Relaxed crystal structures

ScPtSi2 (Pnma), relaxed in r2SCAN:
{"group": "Pnma", "cell": {"a": 6.355, "b": 4.094, "c": 10.438}, "sites": [["Sc", "4c", 0.1622, 0.25, 0.1954], ["Pt", "4c", 0.1631, 0.25, 0.8833], ["Si", "4c", 0.038, 0.25, 0.6628], ["Si", "4c", 0.3145, 0.25, 0.503]]}

ScIrSi2 (Pnma), relaxed in r2SCAN:
{"group": "Pnma", "cell": {"a": 6.343, "b": 4.124, "c": 10.23}, "sites": [["Sc", "4c", 0.1587, 0.25, 0.1914], ["Ir", "4c", 0.1713, 0.25, 0.8834], ["Si", "4c", 0.0382, 0.25, 0.6657], ["Si", "4c", 0.3156, 0.25, 0.4986]]}

CaOsSi2 (Cmcm), relaxed in r2SCAN:
{"group": "Cmcm", "cell": {"a": 4.3, "b": 17.41, "c": 3.924}, "sites": [["Ca", "4c", 0, 0.1049, 0.25], ["Os", "4c", 0, 0.3242, 0.25], ["Si", "4c", 0, 0.4603, 0.25], ["Si", "4c", 0, 0.7541, 0.25]]}
